Relaxed structures: Fm-3m CaTe(100) on P63cm YInO3(10-10)

4 cells of CaTe(100) on 1 of YInO3(10-10), with [001] along [1-210]; the film is strained by −1.3% and −3.6% in the plane and +1.0% along its normal. The learned potential PET-MAD placed the film on the substrate, for up to three pairs of terminations. DFT then relaxed up to 6 Å on each side of the interface, with the rest of the substrate held and the rest of the film rigid, and the same atoms of each slab alone.

The interface (24 Ca, 24 In, 72 O, 24 Te and 24 Y atoms), relaxed in r2SCAN+rVV10:
168
Lattice="6.2753 0 0 0 12.2627 0 0 0 51.84" pbc="T T F"
O 6.052 2.427 6.585
O 1.762 4.937 6.565
O 0.228 8.56 6.582
O 4.513 11.066 6.564
O 2.142 0.913 6.726
In 1.819 2.919 6.732
O 4.137 7.045 6.725
In 4.459 9.051 6.731
Y 6.236 0.172 6.834
Y 0.041 6.306 6.836
O 5.317 5.012 8.284
O 0.959 11.144 8.284
In 5.152 2.899 8.39
O 3.095 3.286 8.432
Y 3.147 5.759 8.359
In 1.123 9.031 8.389
O 3.182 9.418 8.432
Y 3.128 11.89 8.361
O 5.113 0.788 8.63
O 1.164 6.92 8.631
O 2.005 0.805 10.078
O 4.271 6.937 10.077
In 2.071 2.882 10.249
O 6.238 3.218 10.21
In 4.205 9.013 10.248
O 0.038 9.351 10.21
Y 6.274 5.733 10.279
Y 0.001 11.864 10.279
O 2.175 4.975 10.398
O 4.102 11.105 10.399
Y 3.138 0.061 12.052
O 5.413 0.8 12.052
O 3.138 2.484 12.052
In 5.23 2.879 12.052
O 5.056 4.981 12.052
Y 3.138 6.193 12.052
O 0.862 6.931 12.052
O 3.138 8.615 12.052
In 1.046 9.011 12.052
O 1.22 11.112 12.052
O 2.179 4.981 13.713
O 4.097 11.112 13.713
In 2.092 2.879 13.863
O 0 3.226 13.863
Y 0 5.758 13.863
In 4.184 9.011 13.863
O 0 9.357 13.863
Y 0 11.889 13.863
O 2 0.8 14.022
O 4.275 6.931 14.022
O 5.138 0.8 15.516
O 1.138 6.931 15.516
In 5.229 2.879 15.675
O 3.138 3.226 15.675
Y 3.138 5.758 15.675
In 1.046 9.011 15.675
O 3.138 9.357 15.675
Y 3.138 11.889 15.675
O 5.316 4.981 15.825
O 0.959 11.112 15.825
Y 0 0.061 17.486
O 2.275 0.8 17.486
O 0 2.484 17.486
In 2.092 2.879 17.486
O 1.918 4.981 17.486
Y 0 6.193 17.486
O 4 6.931 17.486
O 0 8.615 17.486
In 4.183 9.011 17.486
O 4.357 11.112 17.486
O 5.316 4.981 19.147
O 0.959 11.112 19.147
In 5.229 2.879 19.298
O 3.138 3.226 19.298
Y 3.138 5.758 19.298
In 1.046 9.011 19.298
O 3.138 9.357 19.298
Y 3.138 11.889 19.298
O 5.138 0.8 19.457
O 1.138 6.931 19.457
O 2 0.8 20.951
O 4.275 6.931 20.951
In 2.092 2.879 21.109
O 0 3.226 21.109
Y 0 5.758 21.109
In 4.184 9.011 21.109
O 0 9.357 21.109
Y 0 11.889 21.109
O 2.179 4.981 21.26
O 4.097 11.112 21.26
Y 3.135 0.083 22.866
O 5.398 0.81 22.896
O 3.122 2.497 22.947
In 5.224 2.887 22.933
O 5.063 4.982 22.923
Y 3.14 6.214 22.866
O 0.877 6.942 22.896
O 3.153 8.628 22.947
In 1.051 9.018 22.933
O 1.212 11.113 22.923
O 2.172 4.942 24.512
O 4.103 11.073 24.512
Y 0.02 5.77 24.714
Y 6.255 11.901 24.714
O 2.02 0.788 24.849
In 2.102 2.86 24.827
O 6.274 3.165 24.762
O 4.255 6.92 24.849
In 4.173 8.992 24.827
O 0.001 9.296 24.762
Y 3.178 5.686 26.324
Y 3.097 11.818 26.324
O 5.072 0.753 26.377
O 1.203 6.884 26.377
In 5.208 2.862 26.584
O 5.303 5.032 26.581
In 1.067 8.993 26.584
O 0.972 11.163 26.581
O 3.092 3.283 26.681
O 3.183 9.414 26.681
Ca 0.046 6.003 28.347
Ca 6.229 12.134 28.347
Ca 3.014 3.002 29.079
Ca 3.261 9.133 29.079
Te 6.223 2.914 29.195
Te 0.052 9.045 29.194
Te 3.158 6.067 29.331
Te 3.116 12.198 29.331
Te 3.095 2.94 32.345
Te 3.179 9.071 32.345
Te 0.003 5.986 32.372
Te 6.271 12.117 32.372
Ca 6.232 2.919 32.469
Ca 3.141 6.003 32.459
Ca 0.043 9.051 32.469
Ca 3.134 12.134 32.459
Te -0.001 2.93 35.604
Ca 3.137 2.93 35.604
Ca -0.001 5.996 35.604
Te 3.137 5.996 35.604
Te -0.001 9.061 35.604
Ca 3.137 9.061 35.604
Ca -0.001 12.127 35.604
Te 3.137 12.127 35.604
Ca -0.001 2.93 38.815
Te 3.137 2.93 38.815
Te -0.001 5.996 38.815
Ca 3.137 5.996 38.815
Ca -0.001 9.061 38.815
Te 3.137 9.061 38.815
Te -0.001 12.127 38.815
Ca 3.137 12.127 38.815
Te 0.005 2.934 41.988
Ca 3.144 2.932 42.046
Ca 0.007 5.998 42.046
Te 3.143 6 41.988
Te 0.005 9.065 41.988
Ca 3.144 9.063 42.046
Ca 0.007 12.129 42.046
Te 3.143 12.131 41.988
Ca 0.006 2.933 45.099
Ca 3.143 5.999 45.099
Ca 0.006 9.065 45.099
Ca 3.143 12.13 45.099
Te 3.144 2.935 45.284
Te 0.006 6.001 45.284
Te 3.144 9.066 45.284
Te 0.006 12.132 45.284

The strained slab of Fm-3m CaTe(100) alone (24 Ca and 24 Te atoms), relaxed in r2SCAN+rVV10:
48
Lattice="6.2753 0 0 0 12.2627 0 0 0 30.24" pbc="T T F"
Te 0 2.925 7.047
Te 3.137 5.991 7.048
Te 0.002 9.056 7.048
Te 3.138 12.121 7.046
Ca 3.139 2.923 7.233
Ca 6.274 5.989 7.233
Ca 3.139 9.053 7.231
Ca 0.001 12.121 7.234
Te 3.137 2.923 10.341
Ca 6.274 2.921 10.277
Te 0.002 5.99 10.342
Ca 3.139 5.986 10.277
Ca 0 9.054 10.277
Te 3.138 9.055 10.341
Te 0.002 12.12 10.341
Ca 3.141 12.117 10.277
Ca 3.135 2.921 13.514
Te 6.272 2.921 13.514
Te 3.135 5.987 13.514
Ca 6.272 5.987 13.514
Ca 3.135 9.053 13.514
Te 6.272 9.053 13.514
Te 3.135 12.118 13.514
Ca 6.272 12.118 13.514
Te 3.135 2.921 16.726
Ca 6.272 2.921 16.726
Ca 3.135 5.987 16.726
Te 6.272 5.987 16.726
Te 3.135 9.053 16.726
Ca 6.272 9.053 16.726
Ca 3.135 12.118 16.726
Te 6.272 12.118 16.726
Te 0.003 2.925 19.898
Te 3.14 5.991 19.898
Te 0.003 9.057 19.898
Te 3.14 12.122 19.898
Ca 3.142 2.923 19.957
Ca 0.004 5.989 19.957
Ca 3.142 9.055 19.957
Ca 0.004 12.12 19.957
Ca 0.003 2.925 23.009
Ca 3.141 5.99 23.009
Ca 0.003 9.056 23.009
Ca 3.141 12.122 23.009
Te 3.141 2.926 23.194
Te 0.003 5.992 23.194
Te 3.141 9.057 23.194
Te 0.003 12.123 23.194

The interface (24 Ca, 24 In, 72 O, 24 Te and 24 Y atoms), relaxed in r2SCAN+rVV10:
168
Lattice="6.2753 0 0 0 12.2627 0 0 0 51.84" pbc="T T F"
O 1.78 0.902 6.545
O 4.501 7.035 6.543
O 6.059 3.372 6.6
O 0.222 9.507 6.599
In 1.829 2.915 6.754
O 2.108 4.929 6.77
Y 6.204 5.663 6.842
In 4.45 9.046 6.753
O 4.168 11.06 6.768
Y 0.073 11.796 6.842
Y 3.153 0.065 8.384
O 5.403 0.773 8.429
In 5.172 2.873 8.409
Y 3.123 6.197 8.384
O 0.874 6.904 8.428
In 1.104 9.005 8.407
O 3.108 2.478 8.456
O 5.02 5.004 8.533
O 3.17 8.61 8.453
O 1.257 11.135 8.533
O 2.168 4.977 10.101
O 4.108 11.108 10.102
O 6.245 3.198 10.237
O 0.031 9.33 10.236
In 2.075 2.879 10.272
Y 6.27 5.757 10.306
In 4.2 9.011 10.271
Y 0.006 11.888 10.306
O 2.009 0.809 10.434
O 4.267 6.94 10.433
O 5.138 0.8 11.915
O 1.138 6.931 11.915
In 5.229 2.879 12.073
O 3.138 3.226 12.074
Y 3.138 5.758 12.074
In 1.046 9.011 12.073
O 3.138 9.357 12.074
Y 3.138 11.889 12.074
O 5.316 4.981 12.224
O 0.959 11.112 12.224
Y 0 0.061 13.885
O 2.275 0.8 13.885
O 0 2.484 13.885
In 2.092 2.879 13.885
O 1.918 4.981 13.885
Y 0 6.193 13.885
O 4 6.931 13.885
O 0 8.615 13.885
In 4.183 9.011 13.885
O 4.357 11.112 13.885
O 5.316 4.981 15.546
O 0.959 11.112 15.546
In 5.229 2.879 15.697
O 3.138 3.226 15.697
Y 3.138 5.758 15.697
In 1.046 9.011 15.697
O 3.138 9.357 15.697
Y 3.138 11.889 15.697
O 5.138 0.8 15.856
O 1.138 6.931 15.856
O 2 0.8 17.349
O 4.275 6.931 17.349
In 2.092 2.879 17.508
O 0 3.226 17.508
Y 0 5.758 17.508
In 4.184 9.011 17.508
O 0 9.357 17.508
Y 0 11.889 17.508
O 2.179 4.981 17.659
O 4.097 11.112 17.659
Y 3.138 0.061 19.32
O 5.413 0.8 19.32
O 3.138 2.484 19.32
In 5.23 2.879 19.32
O 5.056 4.981 19.32
Y 3.138 6.193 19.32
O 0.862 6.931 19.32
O 3.138 8.615 19.32
In 1.046 9.011 19.32
O 1.22 11.112 19.32
O 2.179 4.981 20.98
O 4.097 11.112 20.98
In 2.092 2.879 21.131
O 0 3.226 21.131
Y 0 5.758 21.131
In 4.184 9.011 21.131
O 0 9.357 21.131
Y 0 11.889 21.131
O 2 0.8 21.29
O 4.275 6.931 21.29
O 5.141 0.816 22.771
O 1.134 6.948 22.771
Y 3.139 5.755 22.888
Y 3.136 11.886 22.888
In 5.232 2.892 22.956
O 3.13 3.201 22.964
In 1.043 9.023 22.956
O 3.145 9.332 22.964
O 5.304 4.987 23.086
O 0.971 11.118 23.086
Y 6.259 0.098 24.741
O 2.267 0.805 24.729
O 1.913 4.962 24.677
Y 0.016 6.229 24.741
O 4.008 6.937 24.729
O 4.362 11.093 24.677
O 0.011 2.534 24.782
In 2.118 2.879 24.84
O 6.264 8.665 24.781
In 4.156 9.01 24.841
Y 3.127 5.706 26.35
Y 3.147 11.838 26.35
O 5.333 5.09 26.442
O 0.942 11.221 26.443
O 5.026 0.81 26.567
In 5.224 2.947 26.598
O 1.248 6.942 26.567
In 1.05 9.078 26.598
O 3.107 3.32 26.695
O 3.167 9.451 26.695
Ca 0.065 6.021 28.353
Ca 6.209 12.152 28.353
Ca 3.033 2.991 29.097
Ca 3.241 9.123 29.097
Te 6.242 2.955 29.205
Te 0.032 9.087 29.204
Te 3.214 6.054 29.36
Te 3.06 12.186 29.36
Te 3.099 2.966 32.364
Te 0.013 6.027 32.395
Te 3.174 9.097 32.364
Te 6.26 12.158 32.395
Ca 6.235 2.961 32.49
Ca 3.149 6.03 32.483
Ca 0.037 9.092 32.49
Ca 3.124 12.162 32.483
Ca 3.136 2.964 35.625
Te 6.274 2.964 35.625
Te 3.136 6.03 35.625
Ca 6.274 6.03 35.625
Ca 3.136 9.095 35.625
Te 6.274 9.095 35.625
Te 3.136 12.161 35.625
Ca 6.274 12.161 35.625
Te 3.136 2.964 38.837
Ca 6.274 2.964 38.837
Ca 3.136 6.03 38.837
Te 6.274 6.03 38.837
Te 3.136 9.095 38.837
Ca 6.274 9.095 38.837
Ca 3.136 12.161 38.837
Te 6.274 12.161 38.837
Te 0.004 2.968 42.009
Te 3.142 6.034 42.009
Te 0.004 9.099 42.009
Te 3.142 12.165 42.009
Ca 3.143 2.966 42.068
Ca 0.006 6.032 42.068
Ca 3.143 9.097 42.068
Ca 0.006 12.163 42.068
Ca 0.005 2.967 45.12
Ca 3.143 6.033 45.12
Ca 0.005 9.099 45.12
Ca 3.143 12.164 45.12
Te 3.143 2.969 45.305
Te 0.005 6.035 45.305
Te 3.143 9.1 45.305
Te 0.005 12.166 45.305

The interface (24 Ca, 24 In, 72 O, 24 Te and 24 Y atoms), relaxed in r2SCAN+rVV10:
168
Lattice="6.2753 0 0 0 12.2627 0 0 0 51.84" pbc="T T F"
O 5.228 4.878 6.539
O 1.048 11.01 6.538
O 2.921 3.334 6.611
O 3.358 9.468 6.608
O 4.954 0.848 6.799
In 4.972 2.863 6.757
O 1.327 6.981 6.797
In 1.307 8.996 6.757
Y 3.131 5.629 6.853
Y 3.145 11.763 6.853
O 2.01 0.744 8.294
O 4.266 6.876 8.291
In 2.024 2.843 8.412
Y 6.27 5.746 8.4
In 4.252 8.974 8.409
Y 0.005 11.876 8.4
O 6.24 3.187 8.473
O 0.037 9.319 8.473
O 2.148 4.976 8.674
O 4.128 11.107 8.674
O 3.102 2.491 10.241
O 3.176 8.622 10.239
Y 3.141 0.08 10.306
O 5.41 0.811 10.276
In 5.206 2.884 10.284
O 5.061 4.984 10.254
Y 3.135 6.211 10.306
O 0.866 6.943 10.275
In 1.071 9.016 10.284
O 1.215 11.115 10.256
O 2.179 4.981 11.929
O 4.097 11.112 11.929
In 2.092 2.879 12.08
O 0 3.226 12.08
Y 0 5.758 12.08
In 4.184 9.011 12.08
O 0 9.357 12.08
Y 0 11.889 12.08
O 2 0.8 12.239
O 4.275 6.931 12.239
O 5.138 0.8 13.733
O 1.138 6.931 13.733
In 5.229 2.879 13.891
O 3.138 3.226 13.892
Y 3.138 5.758 13.892
In 1.046 9.011 13.891
O 3.138 9.357 13.892
Y 3.138 11.889 13.892
O 5.316 4.981 14.042
O 0.959 11.112 14.042
Y 0 0.061 15.703
O 2.275 0.8 15.703
O 0 2.484 15.703
In 2.092 2.879 15.703
O 1.918 4.981 15.703
Y 0 6.193 15.703
O 4 6.931 15.703
O 0 8.615 15.703
In 4.183 9.011 15.703
O 4.357 11.112 15.703
O 5.316 4.981 17.364
O 0.959 11.112 17.364
In 5.229 2.879 17.515
O 3.138 3.226 17.515
Y 3.138 5.758 17.515
In 1.046 9.011 17.515
O 3.138 9.357 17.515
Y 3.138 11.889 17.515
O 5.138 0.8 17.674
O 1.138 6.931 17.674
O 2 0.8 19.167
O 4.275 6.931 19.167
In 2.092 2.879 19.326
O 0 3.226 19.326
Y 0 5.758 19.326
In 4.184 9.011 19.326
O 0 9.357 19.326
Y 0 11.889 19.326
O 2.179 4.981 19.477
O 4.097 11.112 19.477
Y 3.138 0.061 21.138
O 5.413 0.8 21.138
O 3.138 2.484 21.138
In 5.23 2.879 21.138
O 5.056 4.981 21.138
Y 3.138 6.193 21.138
O 0.862 6.931 21.138
O 3.138 8.615 21.138
In 1.046 9.011 21.138
O 1.22 11.112 21.138
O 2.171 4.967 22.783
O 4.104 11.099 22.783
Y 6.273 5.742 22.896
Y 0.002 11.874 22.896
In 2.085 2.873 22.965
O 6.259 3.223 22.975
In 4.19 9.004 22.965
O 0.016 9.354 22.975
O 1.998 0.798 23.093
O 4.277 6.929 23.093
O 5.144 0.84 24.546
O 1.131 6.971 24.546
Y 3.127 5.749 24.75
Y 3.148 11.881 24.75
In 5.233 2.908 24.844
O 3.128 3.243 24.79
In 1.042 9.039 24.844
O 3.146 9.374 24.79
O 5.316 4.994 24.876
O 0.958 11.125 24.876
Y 0.016 0.16 26.346
Y 6.258 6.291 26.346
O 2.225 0.784 26.462
O 1.875 5.054 26.543
O 4.049 6.915 26.462
O 4.399 11.186 26.543
In 2.07 2.916 26.612
In 4.203 9.047 26.612
O 6.23 2.5 26.699
O 0.044 8.631 26.699
Ca 3.06 5.975 28.353
Ca 3.214 12.106 28.353
Ca 6.152 2.85 29.107
Ca 0.12 8.982 29.108
Te 3.086 2.914 29.218
Te 3.187 9.045 29.218
Te 6.193 5.921 29.357
Te 0.08 12.053 29.357
Te 6.231 2.886 32.37
Te 3.12 5.961 32.401
Te 0.04 9.017 32.37
Te 3.151 12.092 32.401
Ca 3.092 2.895 32.497
Ca 6.26 5.953 32.484
Ca 3.178 9.026 32.497
Ca 0.011 12.085 32.484
Te 3.135 2.89 35.63
Ca 6.273 2.89 35.63
Ca 3.135 5.956 35.63
Te 6.273 5.956 35.63
Te 3.135 9.021 35.63
Ca 6.273 9.021 35.63
Ca 3.135 12.087 35.63
Te 6.273 12.087 35.63
Ca 3.135 2.89 38.842
Te 6.273 2.89 38.842
Te 3.135 5.956 38.842
Ca 6.273 5.956 38.842
Ca 3.135 9.021 38.842
Te 6.273 9.021 38.842
Te 3.135 12.087 38.842
Ca 6.273 12.087 38.842
Te 3.141 2.894 42.014
Te 0.003 5.96 42.014
Te 3.141 9.025 42.014
Te 0.003 12.091 42.014
Ca 0.005 2.892 42.073
Ca 3.143 5.958 42.073
Ca 0.005 9.023 42.073
Ca 3.143 12.089 42.073
Ca 3.141 2.893 45.125
Ca 0.004 5.959 45.125
Ca 3.141 9.025 45.125
Ca 0.004 12.09 45.125
Te 0.004 2.895 45.31
Te 3.142 5.96 45.31
Te 0.004 9.026 45.31
Te 3.142 12.092 45.31
